Relaxed structures from a DFT study of atomic Br adsorbed on Si-terminated tetragonal WSi2(112)

They can include metastable forms and reference structures, such as a clean host or a free molecule. Learned potentials proposed many of the starting structures, and made any amorphous part.

A slab (BrSi60W24), relaxed in rev-vdW-DF2 with the first 48 atoms held:
85
Lattice="12.8777 0 0 -3.2607 9.6582 0 0 0 25" pbc="T T F"
Si 3.079 3.092 6
Si 9.518 3.092 6
Si -0.154 6.311 6
Si 6.285 6.311 6
Si 3.051 9.531 6
Si 9.49 9.531 6
Si 5.51 2.3 6.67
Si 11.949 2.3 6.67
Si 2.276 5.519 6.67
Si 8.715 5.519 6.67
Si -0.957 8.739 6.67
Si 5.482 8.739 6.67
W 1.479 1.485 7.322
W 7.918 1.485 7.322
W 4.685 4.705 7.322
W 11.124 4.705 7.322
W 1.451 7.924 7.322
W 7.89 7.924 7.322
Si 3.887 0.671 7.973
Si 10.326 0.671 7.973
Si 0.654 3.89 7.973
Si 7.093 3.89 7.973
Si 3.86 7.109 7.973
Si 10.299 7.109 7.973
Si 3.085 3.098 8.643
Si 9.524 3.098 8.643
Si -0.148 6.317 8.643
Si 6.29 6.317 8.643
Si 3.057 9.537 8.643
Si 9.496 9.537 8.643
W 5.493 2.283 9.294
W 11.932 2.283 9.294
W 2.26 5.503 9.294
W 8.699 5.503 9.294
W -0.973 8.722 9.294
W 5.465 8.722 9.294
Si 1.462 1.468 9.946
Si 7.901 1.468 9.946
Si 4.668 4.688 9.946
Si 11.107 4.688 9.946
Si 1.435 7.907 9.946
Si 7.874 7.907 9.946
Si 3.893 0.676 10.616
Si 10.332 0.676 10.616
Si 0.66 3.896 10.616
Si 7.099 3.896 10.616
Si 3.866 7.115 10.616
Si 10.304 7.115 10.616
W 3.076 3.089 11.271
W 9.517 3.09 11.271
W -0.15 6.305 11.264
W 6.282 6.308 11.272
W 3.051 9.528 11.271
W 9.485 9.533 11.268
Si 5.501 2.299 11.876
Si 11.941 2.3 11.875
Si 2.268 5.52 11.877
Si 8.712 5.521 11.864
Si -0.955 8.738 11.873
Si 5.477 8.737 11.876
Si 1.462 1.453 12.755
Si 7.907 1.452 12.759
Si 4.669 4.672 12.759
Si 11.107 4.681 12.782
Si 1.435 7.892 12.767
Si 7.881 7.887 12.771
W 3.915 0.702 13.183
W 10.357 0.703 13.183
W 0.68 3.92 13.178
W 7.121 3.923 13.175
W 3.891 7.14 13.177
W 10.326 7.133 13.163
Si 3.083 3.044 13.889
Si 9.514 3.06 13.877
Si -0.152 6.271 13.884
Si 6.297 6.253 13.888
Si 3.058 9.482 13.888
Si 9.494 9.478 13.886
Si -0.75 2.225 14.372
Si 5.734 2.208 14.366
Si 2.482 5.425 14.375
Si 5.709 8.626 14.371
Si -0.818 8.675 14.363
Si 8.924 5.43 14.472
Br 8.852 5.469 16.749

A slab (BrSi60W24), relaxed in rev-vdW-DF2 with the first 48 atoms held:
85
Lattice="12.8777 0 0 -3.2607 9.6582 0 0 0 25" pbc="T T F"
Si 3.079 3.092 6
Si 9.518 3.092 6
Si -0.154 6.311 6
Si 6.285 6.311 6
Si 3.051 9.531 6
Si 9.49 9.531 6
Si 5.51 2.3 6.67
Si 11.949 2.3 6.67
Si 2.276 5.519 6.67
Si 8.715 5.519 6.67
Si -0.957 8.739 6.67
Si 5.482 8.739 6.67
W 1.479 1.485 7.322
W 7.918 1.485 7.322
W 4.685 4.705 7.322
W 11.124 4.705 7.322
W 1.451 7.924 7.322
W 7.89 7.924 7.322
Si 3.887 0.671 7.973
Si 10.326 0.671 7.973
Si 0.654 3.89 7.973
Si 7.093 3.89 7.973
Si 3.86 7.109 7.973
Si 10.299 7.109 7.973
Si 3.085 3.098 8.643
Si 9.524 3.098 8.643
Si -0.148 6.317 8.643
Si 6.29 6.317 8.643
Si 3.057 9.537 8.643
Si 9.496 9.537 8.643
W 5.493 2.283 9.294
W 11.932 2.283 9.294
W 2.26 5.503 9.294
W 8.699 5.503 9.294
W -0.973 8.722 9.294
W 5.465 8.722 9.294
Si 1.462 1.468 9.946
Si 7.901 1.468 9.946
Si 4.668 4.688 9.946
Si 11.107 4.688 9.946
Si 1.435 7.907 9.946
Si 7.874 7.907 9.946
Si 3.893 0.676 10.616
Si 10.332 0.676 10.616
Si 0.66 3.896 10.616
Si 7.099 3.896 10.616
Si 3.866 7.115 10.616
Si 10.304 7.115 10.616
W 3.075 3.083 11.273
W 9.515 3.089 11.273
W -0.156 6.307 11.272
W 6.283 6.306 11.271
W 3.049 9.528 11.273
W 9.484 9.522 11.257
Si 5.503 2.302 11.876
Si 11.925 2.297 11.861
Si 2.274 5.518 11.875
Si 8.71 5.522 11.876
Si -0.981 8.737 11.874
Si 5.478 8.737 11.875
Si 1.495 1.433 12.7
Si 7.908 7.914 12.728
Si 7.912 1.448 12.752
Si 4.678 4.673 12.771
Si 11.123 4.667 12.764
Si 1.438 7.888 12.761
W 3.918 0.701 13.181
W 10.354 0.696 13.18
W 0.693 3.921 13.173
W 7.129 3.923 13.179
W 3.89 7.14 13.177
W 10.335 7.151 13.178
Si 3.087 3.036 13.887
Si 9.537 3.011 13.901
Si -0.144 6.26 13.89
Si 6.313 6.258 13.885
Si 3.06 9.469 13.889
Si -0.503 2.008 14.253
Si -0.774 8.66 14.349
Si 9.356 9.285 14.3
Si 5.754 2.179 14.368
Si 2.499 5.414 14.367
Si 8.997 5.367 14.359
Si 5.741 8.597 14.359
Br 9.062 8.983 16.602

A slab (Si60W24), relaxed in rev-vdW-DF2 with the first 48 atoms held:
84
Lattice="12.8777 0 0 -3.2607 9.6582 0 0 0 22.5" pbc="T T F"
Si 3.079 3.092 6
Si 9.518 3.092 6
Si -0.154 6.311 6
Si 6.285 6.311 6
Si 3.051 9.531 6
Si 9.49 9.531 6
Si 5.51 2.3 6.67
Si 11.949 2.3 6.67
Si 2.276 5.519 6.67
Si 8.715 5.519 6.67
Si -0.957 8.739 6.67
Si 5.482 8.739 6.67
W 1.479 1.485 7.322
W 7.918 1.485 7.322
W 4.685 4.705 7.322
W 11.124 4.705 7.322
W 1.451 7.924 7.322
W 7.89 7.924 7.322
Si 3.887 0.671 7.973
Si 10.326 0.671 7.973
Si 0.654 3.89 7.973
Si 7.093 3.89 7.973
Si 3.86 7.109 7.973
Si 10.299 7.109 7.973
Si 3.085 3.098 8.643
Si 9.524 3.098 8.643
Si -0.148 6.317 8.643
Si 6.29 6.317 8.643
Si 3.057 9.537 8.643
Si 9.496 9.537 8.643
W 5.493 2.283 9.294
W 11.932 2.283 9.294
W 2.26 5.503 9.294
W 8.699 5.503 9.294
W -0.973 8.722 9.294
W 5.465 8.722 9.294
Si 1.462 1.468 9.946
Si 7.901 1.468 9.946
Si 4.668 4.688 9.946
Si 11.107 4.688 9.946
Si 1.435 7.907 9.946
Si 7.874 7.907 9.946
Si 3.893 0.676 10.616
Si 10.332 0.676 10.616
Si 0.66 3.896 10.616
Si 7.099 3.896 10.616
Si 3.866 7.115 10.616
Si 10.304 7.115 10.616
W 3.077 3.09 11.27
W 9.516 3.09 11.27
W -0.156 6.309 11.27
W 6.283 6.309 11.27
W 3.049 9.528 11.27
W 9.488 9.529 11.27
Si 5.504 2.299 11.881
Si 11.944 2.299 11.881
Si 2.271 5.519 11.881
Si 8.71 5.518 11.881
Si -0.963 8.738 11.88
Si 5.477 8.738 11.88
Si 1.464 1.456 12.765
Si 7.903 1.456 12.763
Si 4.67 4.675 12.764
Si 11.108 4.676 12.763
Si 1.437 7.894 12.763
Si 7.876 7.895 12.764
W 3.917 0.704 13.177
W 10.356 0.704 13.177
W 0.683 3.924 13.177
W 7.123 3.923 13.177
W 3.89 7.142 13.177
W 10.328 7.143 13.177
Si 3.087 3.053 13.885
Si 9.526 3.053 13.885
Si -0.146 6.273 13.885
Si 6.293 6.272 13.886
Si 3.059 9.492 13.886
Si 9.498 9.493 13.887
Si -0.74 2.224 14.387
Si 5.702 2.22 14.387
Si 2.47 5.439 14.387
Si 8.908 5.439 14.387
Si -0.765 8.659 14.384
Si 5.673 8.661 14.385
